Relaxed surfaces of La2Ta2O7Cl2 (C2/m)

Miller indices refer to the conventional cell with roughly a = 21.8 Å, b = 3.9 Å, c = 15.1 Å, beta = 138.0°. A slab's termination, or an adsorbate's site, needn't be the most stable one. Unless it was free, the lattice is the bulk crystal's, which may come from another functional.

A (100) slab (8 Cl, 8 La, 28 O and 8 Ta atoms), relaxed in r2SCAN:
52
Lattice="3.8986 0 0 0 14.6188 0 0 0 35.1961" pbc="T T F"
Cl 0 14.143 7.939
La 1.949 14.308 9.994
Cl 0 6.609 10.455
O 0 0.786 10.966
O 0 12.812 11.076
O 0 9.596 11.279
La 1.949 8.215 11.791
Ta 0 11.255 12.202
O 1.949 11.051 12.261
O 1.949 14.386 12.482
Ta 0 14.519 12.687
O 0 7.817 13.435
O 0 12.812 13.663
O 0 10.508 14.115
O 0 0.83 14.278
Ta 0 8.751 15.018
O 1.949 8.903 15.235
Cl 1.949 5.415 15.296
O 1.949 12.385 15.483
Ta 0 12.046 15.564
La 1.949 0.478 15.927
Cl 0 2.564 16.561
O 0 10.459 16.588
O 0 7.814 16.732
O 0 13.734 16.668
La 0 5.447 17.375
La 1.949 9.008 17.821
O 1.949 0.721 18.528
O 1.949 6.641 18.464
O 1.949 3.996 18.608
Cl 1.949 11.891 18.635
La 0 13.976 19.269
Ta 1.949 2.408 19.632
O 0 2.07 19.713
Cl 0 9.04 19.9
O 0 5.552 19.961
Ta 1.949 5.704 20.178
O 1.949 13.625 20.918
O 1.949 3.947 21.081
O 1.949 1.643 21.533
O 1.949 6.638 21.761
Ta 1.949 14.555 22.509
O 0 0.069 22.714
O 0 3.404 22.935
Ta 1.949 3.2 22.995
La 0 6.239 23.405
O 1.949 4.859 23.917
O 1.949 1.643 24.12
O 1.949 13.669 24.23
Cl 1.949 7.846 24.741
La 0 0.147 25.202
Cl 1.949 0.312 27.258
